Relaxed structures from a DFT study of BOC(CH3)(CHC(CH3)(O)) adsorbed on Ru(10-15)

They can include metastable forms and reference structures, such as a clean host or a free molecule. Learned potentials proposed many of the starting structures, and made any amorphous part.

A slab (BC5H7O2Ru80), relaxed in rev-vdW-DF2 with the first 40 atoms held:
95
Lattice="12.5651 0 0 -1.1695 10.7792 0 0 0 25" pbc="T T F"
Ru 6.883 0.747 6
Ru 6.591 3.442 6
Ru 6.299 6.136 6
Ru 6.006 8.831 6
Ru 0.308 0.034 6.134
Ru 0.016 2.728 6.134
Ru -0.276 5.423 6.134
Ru -0.569 8.118 6.134
Ru 4.544 1.856 6.803
Ru 4.252 4.551 6.803
Ru 3.96 7.246 6.803
Ru 3.667 9.941 6.803
Ru 10.535 1.143 6.937
Ru 10.242 3.838 6.937
Ru 9.95 6.533 6.937
Ru 9.657 9.227 6.937
Ru 2.498 0.271 7.607
Ru 2.205 2.966 7.607
Ru 1.913 5.661 7.607
Ru 1.621 8.355 7.607
Ru 8.196 2.252 7.741
Ru 7.903 4.947 7.741
Ru 7.611 7.642 7.741
Ru 7.318 10.337 7.741
Ru 0.159 1.381 8.411
Ru -0.134 4.075 8.411
Ru -0.426 6.77 8.411
Ru -0.718 9.465 8.411
Ru 6.149 0.667 8.544
Ru 5.857 3.362 8.544
Ru 5.564 6.057 8.544
Ru 5.272 8.752 8.544
Ru 10.385 2.49 9.214
Ru 10.092 5.185 9.214
Ru 9.8 7.88 9.214
Ru 9.508 10.574 9.214
Ru 3.81 1.777 9.348
Ru 3.518 4.471 9.348
Ru 3.225 7.166 9.348
Ru 2.933 9.861 9.348
Ru 8.335 0.904 10.005
Ru 8.06 3.599 10.008
Ru 7.756 6.293 10.015
Ru 7.457 8.987 10.035
Ru 1.768 0.193 10.113
Ru 1.477 2.889 10.108
Ru 1.181 5.573 10.107
Ru 0.886 8.273 10.116
Ru 6.006 2.019 10.798
Ru 5.716 4.706 10.793
Ru 5.407 7.388 10.782
Ru 5.127 10.098 10.813
Ru 11.975 1.297 10.936
Ru 11.674 3.995 10.939
Ru 11.39 6.696 10.938
Ru 11.105 9.389 10.928
Ru 3.932 0.428 11.647
Ru 3.33 5.816 11.642
Ru 3.029 8.531 11.584
Ru 9.633 2.402 11.738
Ru 3.638 3.122 11.655
Ru 9.339 5.105 11.742
Ru 9.062 7.781 11.748
Ru 8.767 10.513 11.74
Ru 1.605 1.555 12.318
Ru 1.278 4.228 12.327
Ru 1.028 6.907 12.313
Ru 0.697 9.62 12.327
Ru 7.527 0.828 12.476
Ru 7.269 3.519 12.469
Ru 6.973 6.186 12.469
Ru 6.73 8.93 12.634
Ru 11.9 2.643 13.08
Ru 11.607 5.365 13.081
Ru 11.3 8.048 13.093
Ru 11.018 10.746 13.093
Ru 5.314 1.952 13.223
Ru 5.031 4.615 13.218
Ru 4.639 7.287 13.244
Ru 4.385 10.069 13.273
B 9.402 9.191 13.466
C 7.41 9.336 14.702
O 8.823 9.252 14.728
C 6.771 8.054 14.757
H 7.45 7.199 14.89
O 4.416 8.703 14.88
H 8.494 0.686 15.052
C 5.389 7.777 15.148
C 6.964 10.527 15.508
H 5.875 10.581 15.62
H 5.743 5.953 16.23
H 4.044 6.525 16.268
C 5.096 6.841 16.288
H 7.425 10.449 16.51
H 5.29 7.343 17.253

A slab (BC5H7O2Ru80), relaxed in rev-vdW-DF2 with the first 40 atoms held:
95
Lattice="12.5651 0 0 -1.1695 10.7792 0 0 0 25" pbc="T T F"
Ru 6.883 0.747 6
Ru 6.591 3.442 6
Ru 6.299 6.136 6
Ru 6.006 8.831 6
Ru 0.308 0.034 6.134
Ru 0.016 2.728 6.134
Ru -0.276 5.423 6.134
Ru -0.569 8.118 6.134
Ru 4.544 1.856 6.803
Ru 4.252 4.551 6.803
Ru 3.96 7.246 6.803
Ru 3.667 9.941 6.803
Ru 10.535 1.143 6.937
Ru 10.242 3.838 6.937
Ru 9.95 6.533 6.937
Ru 9.657 9.227 6.937
Ru 2.498 0.271 7.607
Ru 2.205 2.966 7.607
Ru 1.913 5.661 7.607
Ru 1.621 8.355 7.607
Ru 8.196 2.252 7.741
Ru 7.903 4.947 7.741
Ru 7.611 7.642 7.741
Ru 7.318 10.337 7.741
Ru 0.159 1.381 8.411
Ru -0.134 4.075 8.411
Ru -0.426 6.77 8.411
Ru -0.718 9.465 8.411
Ru 6.149 0.667 8.544
Ru 5.857 3.362 8.544
Ru 5.564 6.057 8.544
Ru 5.272 8.752 8.544
Ru 10.385 2.49 9.214
Ru 10.092 5.185 9.214
Ru 9.8 7.88 9.214
Ru 9.508 10.574 9.214
Ru 3.81 1.777 9.348
Ru 3.518 4.471 9.348
Ru 3.225 7.166 9.348
Ru 2.933 9.861 9.348
Ru 8.339 0.911 10.01
Ru 8.05 3.6 10.005
Ru 7.763 6.292 10.007
Ru 7.457 8.982 9.998
Ru 1.762 0.193 10.123
Ru 1.474 2.885 10.121
Ru 1.18 5.581 10.109
Ru 0.891 8.274 10.114
Ru 6.007 2.012 10.8
Ru 5.71 4.71 10.799
Ru 5.42 7.404 10.797
Ru 5.131 10.1 10.798
Ru 11.985 1.288 10.948
Ru 11.678 3.993 10.942
Ru 11.377 6.689 10.946
Ru 11.091 9.395 10.96
Ru 3.92 0.425 11.649
Ru 3.631 3.12 11.649
Ru 3.342 5.815 11.642
Ru 3.045 8.508 11.647
Ru 9.334 5.101 11.738
Ru 9.042 7.797 11.724
Ru 8.749 10.464 11.718
Ru 9.629 2.422 11.783
Ru 1.614 1.556 12.322
Ru 1.308 4.247 12.31
Ru 0.983 6.922 12.322
Ru 0.741 9.588 12.318
Ru 7.542 0.817 12.506
Ru 7.249 3.519 12.477
Ru 6.965 6.208 12.473
Ru 6.661 8.894 12.474
Ru 11.873 2.661 13.119
Ru 11.603 5.372 13.088
Ru 11.321 8.029 13.093
Ru 5.31 1.943 13.231
Ru 5.021 4.635 13.234
Ru 4.729 7.327 13.231
Ru 4.433 10.023 13.228
Ru 10.964 10.71 13.182
B 10.094 1.087 13.432
O 9.926 0.865 14.8
H 8.332 9.01 14.801
C 9.74 10.629 14.986
O 12.253 2.595 15.125
H 2.277 2.294 15.292
C 12.244 0.197 15.398
C 0.293 1.485 15.416
C 9.123 9.355 15.485
H 9.87 8.55 15.586
C 1.697 1.618 15.939
H -0.908 10.175 15.858
H 2.213 0.653 16.018
H 8.667 9.541 16.474
H 1.647 2.087 16.936

A slab (BC5H7O2Ru80), relaxed in rev-vdW-DF2 with the first 40 atoms held:
95
Lattice="12.5651 0 0 -1.1695 10.7792 0 0 0 25" pbc="T T F"
Ru 6.883 0.747 6
Ru 6.591 3.442 6
Ru 6.299 6.136 6
Ru 6.006 8.831 6
Ru 0.308 0.034 6.134
Ru 0.016 2.728 6.134
Ru -0.276 5.423 6.134
Ru -0.569 8.118 6.134
Ru 4.544 1.856 6.803
Ru 4.252 4.551 6.803
Ru 3.96 7.246 6.803
Ru 3.667 9.941 6.803
Ru 10.535 1.143 6.937
Ru 10.242 3.838 6.937
Ru 9.95 6.533 6.937
Ru 9.657 9.227 6.937
Ru 2.498 0.271 7.607
Ru 2.205 2.966 7.607
Ru 1.913 5.661 7.607
Ru 1.621 8.355 7.607
Ru 8.196 2.252 7.741
Ru 7.903 4.947 7.741
Ru 7.611 7.642 7.741
Ru 7.318 10.337 7.741
Ru 0.159 1.381 8.411
Ru -0.134 4.075 8.411
Ru -0.426 6.77 8.411
Ru -0.718 9.465 8.411
Ru 6.149 0.667 8.544
Ru 5.857 3.362 8.544
Ru 5.564 6.057 8.544
Ru 5.272 8.752 8.544
Ru 10.385 2.49 9.214
Ru 10.092 5.185 9.214
Ru 9.8 7.88 9.214
Ru 9.508 10.574 9.214
Ru 3.81 1.777 9.348
Ru 3.518 4.471 9.348
Ru 3.225 7.166 9.348
Ru 2.933 9.861 9.348
Ru 8.334 0.898 9.999
Ru 8.047 3.606 10.017
Ru 7.76 6.292 10.008
Ru 7.469 8.987 10.006
Ru 1.768 0.193 10.116
Ru 1.47 2.888 10.118
Ru 1.181 5.58 10.116
Ru 0.889 8.274 10.108
Ru 6.011 2.012 10.792
Ru 5.717 4.712 10.793
Ru 5.416 7.407 10.799
Ru 5.124 10.096 10.799
Ru 11.384 6.689 10.941
Ru 11.085 9.383 10.942
Ru 11.966 1.307 10.958
Ru 11.698 3.98 10.957
Ru 3.92 0.423 11.648
Ru 3.632 3.117 11.645
Ru 3.338 5.823 11.646
Ru 3.055 8.512 11.639
Ru 9.64 2.369 11.731
Ru 9.04 7.797 11.736
Ru 8.751 10.487 11.72
Ru 9.355 5.122 11.793
Ru 1.603 1.52 12.325
Ru 1.339 4.255 12.316
Ru 1.002 6.926 12.314
Ru 0.695 9.617 12.32
Ru 7.539 0.804 12.473
Ru 7.236 3.513 12.546
Ru 6.956 6.22 12.478
Ru 6.674 8.904 12.473
Ru 11.624 5.374 13.12
Ru 11.307 8.075 13.088
Ru 11.03 10.717 13.091
Ru 5.31 1.938 13.225
Ru 11.866 2.622 13.176
Ru 5.016 4.639 13.227
Ru 4.729 7.331 13.234
Ru 4.437 10.023 13.234
B 9.302 3.689 13.411
H 9.2 0.865 14.746
O 9.582 3.518 14.753
C 10.582 2.514 14.922
O 11.794 5.286 15.131
H 1.835 5.125 15.31
C 9.983 1.232 15.428
C 11.89 2.897 15.386
C -0.102 4.198 15.399
H 10.745 0.442 15.532
H -0.079 2.11 15.853
H 1.864 3.447 15.948
C 1.297 4.386 15.922
H 9.524 1.41 16.418
H 1.226 4.794 16.944

A slab (BC5H7O2Ru80), relaxed in rev-vdW-DF2 with the first 40 atoms held:
95
Lattice="12.5651 0 0 -1.1695 10.7792 0 0 0 25" pbc="T T F"
Ru 6.883 0.747 6
Ru 6.591 3.442 6
Ru 6.299 6.136 6
Ru 6.006 8.831 6
Ru 0.308 0.034 6.134
Ru 0.016 2.728 6.134
Ru -0.276 5.423 6.134
Ru -0.569 8.118 6.134
Ru 4.544 1.856 6.803
Ru 4.252 4.551 6.803
Ru 3.96 7.246 6.803
Ru 3.667 9.941 6.803
Ru 10.535 1.143 6.937
Ru 10.242 3.838 6.937
Ru 9.95 6.533 6.937
Ru 9.657 9.227 6.937
Ru 2.498 0.271 7.607
Ru 2.205 2.966 7.607
Ru 1.913 5.661 7.607
Ru 1.621 8.355 7.607
Ru 8.196 2.252 7.741
Ru 7.903 4.947 7.741
Ru 7.611 7.642 7.741
Ru 7.318 10.337 7.741
Ru 0.159 1.381 8.411
Ru -0.134 4.075 8.411
Ru -0.426 6.77 8.411
Ru -0.718 9.465 8.411
Ru 6.149 0.667 8.544
Ru 5.857 3.362 8.544
Ru 5.564 6.057 8.544
Ru 5.272 8.752 8.544
Ru 10.385 2.49 9.214
Ru 10.092 5.185 9.214
Ru 9.8 7.88 9.214
Ru 9.508 10.574 9.214
Ru 3.81 1.777 9.348
Ru 3.518 4.471 9.348
Ru 3.225 7.166 9.348
Ru 2.933 9.861 9.348
Ru 8.335 0.909 10.014
Ru 8.061 3.6 10.006
Ru 7.753 6.294 10.005
Ru 7.463 8.99 10.035
Ru 1.769 0.194 10.119
Ru 1.475 2.891 10.111
Ru 1.182 5.576 10.108
Ru 0.896 8.275 10.122
Ru 6.001 2.022 10.8
Ru 5.71 4.711 10.791
Ru 5.411 7.407 10.778
Ru 5.131 10.097 10.788
Ru 11.972 1.298 10.938
Ru 11.674 3.993 10.939
Ru 11.39 6.697 10.938
Ru 11.105 9.386 10.931
Ru 3.918 0.435 11.641
Ru 3.634 3.12 11.648
Ru 3.33 5.822 11.643
Ru 3.061 8.51 11.624
Ru 9.629 2.405 11.739
Ru 9.333 5.109 11.744
Ru 9.06 7.776 11.741
Ru 8.765 10.507 11.747
Ru 1.593 1.556 12.324
Ru 1.278 4.232 12.327
Ru 1.027 6.907 12.318
Ru 0.697 9.619 12.33
Ru 7.513 0.835 12.485
Ru 7.269 3.535 12.464
Ru 6.954 6.189 12.461
Ru 6.706 8.958 12.593
Ru 11.895 2.643 13.082
Ru 11.603 5.364 13.079
Ru 11.298 8.047 13.093
Ru 11 10.732 13.094
Ru 5.302 1.986 13.228
Ru 5.029 4.618 13.218
Ru 4.714 7.317 13.282
Ru 4.324 10.048 13.258
B 9.375 9.145 13.48
H 8.812 0.742 14.715
O 8.748 9.075 14.715
C 7.357 9.381 14.652
C 6.52 8.229 14.9
H 7.048 7.299 15.134
O 4.471 9.474 15.147
C 5.099 8.27 15.21
C 7.15 10.727 15.309
H 7.267 0.194 15.47
H 3.443 7.108 15.976
H 5.052 6.351 16.226
C 4.503 7.302 16.206
H 7.666 10.709 16.287
H 4.543 7.752 17.214
